Relaxed surfaces of Co3CuFe8 (P4/mmm)

Miller indices refer to the conventional cell with roughly a = 4.0 Å, c = 8.6 Å. A slab's termination, or an adsorbate's site, needn't be the most stable one. Unless it was free, the lattice is the bulk crystal's, which may come from another functional.

A (001) slab (6 Co, 2 Cu and 16 Fe atoms, net moment 55.4 μB), relaxed in r2SCAN with the first 10 atoms held:
24
Lattice="4.0325 0 0 0 4.0325 0 0 0 29.6603" pbc="T T F"
Fe 2.016 0 12.683
Fe 0 2.016 12.683
Co 0 0 14.114
Cu 2.016 2.016 14.114
Fe 2.016 0 15.546
Fe 0 2.016 15.546
Co 0 0 16.935
Fe 2.016 2.016 16.934
Fe 2.016 0 18.352
Fe 0 2.016 18.352
Fe 2.016 0 7.087
Fe 0 2.016 7.087
Co 0 0 8.406
Fe 2.016 2.016 8.411
Fe 2.016 0 9.877
Fe 0 2.016 9.877
Co 0 0 11.277
Fe 2.016 2.016 11.276
Co 0 0 19.751
Fe 2.016 2.016 19.77
Fe 2.016 0 21.199
Fe 0 2.016 21.199
Co 0 0 22.516
Cu 2.016 2.016 22.592

A (100) slab (9 Co, 3 Cu and 24 Fe atoms, net moment 83.1 μB), relaxed in r2SCAN with the first 12 atoms held:
36
Lattice="4.0325 0 0 0 8.4758 0 0 0 24.2214" pbc="T T F"
Co 0 0 11.103
Fe 2.016 1.431 11.103
Co 0 2.821 11.103
Fe 2.016 4.238 11.103
Co 0 5.655 11.103
Fe 2.016 7.044 11.103
Cu 2.016 0 13.119
Fe 0 1.431 13.119
Fe 2.016 2.819 13.119
Fe 0 4.238 13.119
Fe 2.016 5.657 13.119
Fe 0 7.044 13.119
Fe 2.016 1.445 7.031
Fe 2.016 7.031 7.031
Co 0 2.833 7.144
Fe 2.016 4.238 7.074
Co 0 5.643 7.144
Co 0 0 7.168
Cu 2.016 0 9.084
Fe 0 1.423 9.06
Fe 2.016 2.814 9.066
Fe 0 4.238 9.082
Fe 2.016 5.661 9.066
Fe 0 7.053 9.06
Fe 2.016 1.439 15.145
Co 0 2.82 15.147
Fe 2.016 4.238 15.133
Co 0 5.656 15.147
Fe 2.016 7.037 15.145
Co 0 0 15.15
Cu 2.016 0 17.129
Fe 0 1.439 17.138
Fe 0 4.238 17.103
Fe 0 7.037 17.138
Fe 2.016 2.826 17.197
Fe 2.016 5.65 17.197

A (113) slab (18 Co, 6 Cu and 48 Fe atoms, net moment 166.6 μB), relaxed in r2SCAN:
72
Lattice="5.7029 0 0 2.8514 12.0422 0 0 0 24.2013" pbc="T T F"
Fe 5.703 1.938 6.987
Fe 1.448 3.907 7.048
Fe 4.255 3.907 7.048
Fe 5.703 9.966 7.021
Cu 2.851 5.947 7.117
Co 5.703 5.931 7.142
Fe 4.29 7.984 7.094
Fe 7.116 7.984 7.094
Fe 4.275 11.959 7.102
Fe 7.13 11.959 7.102
Co 2.851 1.915 7.161
Co 2.851 9.967 7.164
Fe 1.41 1.912 9.054
Fe 4.292 1.912 9.054
Co 2.851 3.934 9.058
Cu 5.703 3.93 9.077
Fe 4.298 5.958 9.08
Fe 7.107 5.958 9.08
Fe 2.851 7.941 9.075
Co 5.703 7.967 9.08
Fe 4.278 9.953 9.096
Fe 7.128 9.953 9.096
Fe 5.703 11.95 9.083
Co 2.851 11.973 9.089
Cu 2.851 1.914 11.068
Co 5.703 1.913 11.09
Fe 1.424 3.934 11.095
Fe 4.278 3.934 11.095
Co 2.851 5.919 11.088
Fe 5.703 5.931 11.085
Fe 4.272 7.934 11.104
Fe 7.133 7.934 11.104
Fe 2.851 9.949 11.106
Co 5.703 9.942 11.114
Fe 4.276 11.935 11.1
Fe 7.13 11.935 11.1
Fe 1.427 1.91 13.101
Fe 4.276 1.91 13.101
Fe 2.851 3.897 13.095
Co 5.703 3.903 13.088
Fe 1.431 5.912 13.097
Fe 4.272 5.912 13.097
Co 2.851 7.926 13.114
Fe 5.703 7.915 13.117
Fe 4.278 9.912 13.106
Fe 7.127 9.912 13.106
Cu 2.851 11.932 13.133
Co 5.703 11.933 13.111
Co 2.851 1.873 15.113
Fe 5.703 1.896 15.118
Fe 1.425 3.893 15.105
Fe 4.278 3.893 15.105
Fe 2.851 5.905 15.126
Co 5.703 5.878 15.121
Fe 4.298 7.888 15.122
Fe 7.107 7.888 15.122
Co 2.851 9.911 15.143
Cu 5.703 9.916 15.125
Fe 4.292 11.934 15.147
Fe 7.113 11.934 15.147
Co 2.851 3.879 17.038
Co 2.851 11.93 17.04
Fe 1.427 1.887 17.099
Fe 4.275 1.887 17.099
Fe 1.413 5.862 17.107
Fe 4.29 5.862 17.107
Cu 2.851 7.899 17.084
Co 5.703 7.915 17.06
Fe 5.703 3.88 17.18
Fe 4.255 9.939 17.154
Fe 7.151 9.939 17.154
Fe 5.703 11.908 17.214

A (112) slab (15 Co, 5 Cu and 40 Fe atoms, net moment 139.6 μB), relaxed in r2SCAN with the first 24 atoms held:
60
Lattice="5.7029 0 0 0 10.2158 0 0 0 25.578" pbc="T T F"
Cu 0 5.44 10.619
Co 2.851 5.44 10.619
Fe 1.426 3.457 11.003
Fe 4.277 3.457 11.003
Co 0 1.509 11.41
Fe 2.851 1.51 11.411
Fe 1.426 9.752 11.802
Fe 4.277 9.752 11.802
Fe 0 7.779 12.192
Co 2.851 7.781 12.193
Fe 1.426 5.832 12.601
Fe 4.277 5.832 12.601
Co 0 3.849 12.984
Cu 2.851 3.849 12.984
Fe 1.426 1.865 13.368
Fe 4.277 1.865 13.368
Fe 0 10.134 13.776
Co 2.851 10.133 13.776
Fe 1.426 8.161 14.167
Fe 4.277 8.161 14.167
Co 0 6.189 14.559
Fe 2.851 6.188 14.558
Fe 1.426 4.24 14.966
Fe 4.277 4.24 14.966
Fe 1.454 2.696 7.157
Fe 4.249 2.696 7.157
Fe 0 0.77 7.422
Co 2.851 0.771 7.56
Fe 1.405 9.026 7.85
Fe 4.298 9.026 7.85
Co 0 7.043 8.317
Cu 2.851 7.038 8.277
Fe 1.435 5.035 8.589
Fe 4.268 5.035 8.589
Fe 0 3.107 9.014
Co 2.851 3.116 9.044
Fe 1.425 1.122 9.455
Fe 4.278 1.122 9.455
Co 0 9.388 9.812
Fe 2.851 9.363 9.808
Fe 1.408 7.419 10.208
Fe 4.295 7.419 10.208
Cu 0 2.276 15.357
Co 2.851 2.257 15.38
Fe 1.405 0.277 15.747
Fe 4.298 0.277 15.747
Co 0 8.518 16.134
Fe 2.851 8.558 16.14
Fe 1.431 6.562 16.529
Fe 4.272 6.562 16.529
Co 2.851 4.583 16.9
Fe 0 4.624 17.028
Fe 1.441 2.649 17.361
Fe 4.261 2.649 17.361
Co 0 0.668 17.64
Cu 2.851 0.63 17.684
Fe 1.37 8.87 18.089
Fe 4.333 8.87 18.089
Co 2.851 7.014 18.381
Fe 0 6.826 18.471

A (201) slab (18 Co, 6 Cu and 48 Fe atoms, net moment 166.9 μB), relaxed in r2SCAN with the first 28 atoms held:
72
Lattice="4.0325 0 0 0 17.4247 0 0 0 25.5779" pbc="T T F"
Cu 2.016 7.779 10.662
Co 0 16.491 10.662
Fe 2.016 0.459 10.993
Fe 0 9.172 10.993
Co 0 1.811 11.315
Fe 2.016 10.522 11.314
Fe 2.016 3.19 11.643
Fe 0 11.902 11.643
Co 0 4.569 11.971
Fe 2.016 13.282 11.971
Fe 2.016 5.92 12.292
Fe 0 14.632 12.292
Co 0 7.312 12.623
Cu 2.016 16.025 12.623
Fe 2.016 8.705 12.955
Fe 0 17.417 12.955
Fe 2.016 1.343 13.276
Co 0 10.056 13.276
Fe 0 2.723 13.604
Fe 2.016 11.435 13.604
Fe 2.016 4.103 13.932
Co 0 12.814 13.932
Fe 0 5.453 14.254
Fe 2.016 14.166 14.254
Cu 2.016 6.846 14.585
Co 0 15.558 14.585
Fe 0 8.238 14.916
Fe 2.016 16.951 14.916
Fe 2.016 1.536 7.154
Fe 0 10.026 7.241
Fe 2.016 11.493 7.361
Co 0 2.82 7.523
Fe 2.016 4.188 7.737
Fe 0 12.822 7.791
Fe 2.016 14.214 8.037
Co 0 5.524 8.144
Fe 2.016 6.891 8.286
Fe 0 15.556 8.386
Cu 2.016 16.934 8.69
Co 0 8.222 8.78
Fe 0 0.924 8.937
Fe 2.016 9.587 8.912
Fe 2.016 2.286 9.353
Co 0 10.977 9.358
Fe 0 3.674 9.701
Fe 2.016 12.355 9.693
Fe 2.016 5.059 9.995
Co 0 13.748 10.008
Fe 0 6.392 10.332
Fe 2.016 15.094 10.326
Co 0 0.884 15.226
Fe 2.016 9.586 15.241
Fe 2.016 2.248 15.566
Fe 0 10.967 15.556
Co 0 3.625 15.888
Fe 2.016 12.34 15.889
Fe 2.016 4.998 16.23
Fe 0 13.719 16.234
Co 0 6.402 16.57
Cu 2.016 15.138 16.712
Fe 0 16.509 16.784
Fe 2.016 7.817 16.918
Co 0 9.146 17.113
Fe 2.016 0.384 17.266
Fe 0 1.79 17.47
Fe 2.016 10.479 17.515
Co 0 11.86 17.757
Fe 2.016 3.143 17.854
Fe 0 4.501 18.1
Fe 2.016 13.142 18.107
Cu 2.016 5.861 18.41
Co 0 14.614 18.38

A (001) slab (24 Co, 8 Cu and 64 Fe atoms, net moment 221.2 μB), relaxed in r2SCAN:
96
Lattice="4.0325 0 0 0 16.1302 0 0 0 31.0916" pbc="T T F"
Cu 2.016 10.288 7.052
Cu 2.016 14.101 7.083
Co 0 15.969 7.131
Co 0 12.135 7.16
Fe 2.016 0.016 8.425
Fe 0 1.888 8.452
Fe 2.016 3.988 8.515
Fe 0 6.068 8.499
Fe 2.016 8.116 8.48
Fe 0 10.137 8.471
Fe 2.016 12.134 8.498
Fe 0 14.114 8.503
Fe 2.016 2.013 9.844
Co 0 4.02 9.808
Fe 2.016 6.051 9.811
Co 0 8.062 9.83
Co 0 0.001 9.904
Fe 2.016 10.074 9.864
Co 0 12.094 9.93
Fe 2.016 14.13 9.915
Fe 2.016 0.001 11.309
Fe 0 2.015 11.296
Fe 2.016 4.03 11.286
Fe 0 6.042 11.281
Fe 2.016 8.062 11.291
Fe 0 10.076 11.304
Fe 2.016 12.099 11.318
Fe 0 14.113 11.324
Co 0 0.003 12.732
Fe 2.016 2.019 12.707
Co 0 4.031 12.694
Fe 2.016 6.044 12.688
Co 0 8.058 12.7
Fe 2.016 10.074 12.72
Co 0 12.093 12.741
Fe 2.016 14.115 12.743
Fe 2.016 0 14.12
Fe 0 2.018 14.111
Fe 2.016 4.032 14.104
Fe 0 6.046 14.1
Fe 2.016 8.061 14.105
Fe 0 10.076 14.113
Fe 2.016 12.093 14.123
Fe 0 14.112 14.126
Cu 2.016 2.014 15.542
Co 0 4.03 15.53
Cu 2.016 6.047 15.53
Co 0 8.063 15.534
Cu 2.016 10.079 15.549
Co 0 12.096 15.562
Cu 2.016 14.112 15.561
Co 0 16.128 15.557
Fe 0 2.011 16.978
Fe 2.016 4.028 16.969
Fe 0 6.047 16.966
Fe 2.016 8.065 16.972
Fe 0 10.083 16.98
Fe 2.016 12.097 16.987
Fe 0 14.111 16.992
Fe 2.016 16.127 16.986
Fe 2.016 6.05 18.349
Fe 2.016 2.009 18.372
Co 0 4.028 18.351
Co 0 8.068 18.359
Fe 2.016 10.084 18.385
Co 0 12.096 18.397
Fe 2.016 14.109 18.403
Co 0 16.123 18.392
Fe 0 2.011 19.788
Fe 2.016 4.034 19.774
Fe 0 6.048 19.768
Fe 2.016 8.066 19.782
Fe 0 10.08 19.796
Fe 2.016 12.095 19.806
Fe 0 14.107 19.811
Fe 2.016 16.127 19.801
Fe 2.016 2.009 21.227
Co 0 4.029 21.161
Fe 2.016 6.065 21.177
Co 0 8.066 21.188
Fe 2.016 10.078 21.247
Co 0 12.085 21.284
Fe 2.016 14.116 21.28
Co 0 16.128 21.261
Fe 2.016 0.051 22.612
Fe 0 2.072 22.621
Fe 2.016 4.069 22.594
Fe 0 6.049 22.588
Fe 0 9.953 22.64
Fe 2.016 12.053 22.577
Fe 0 14.133 22.592
Fe 2.016 8.081 22.667
Co 0 4.07 23.931
Cu 2.016 2.222 24.04
Cu 2.016 6.036 24.009
Co 0 7.903 23.961
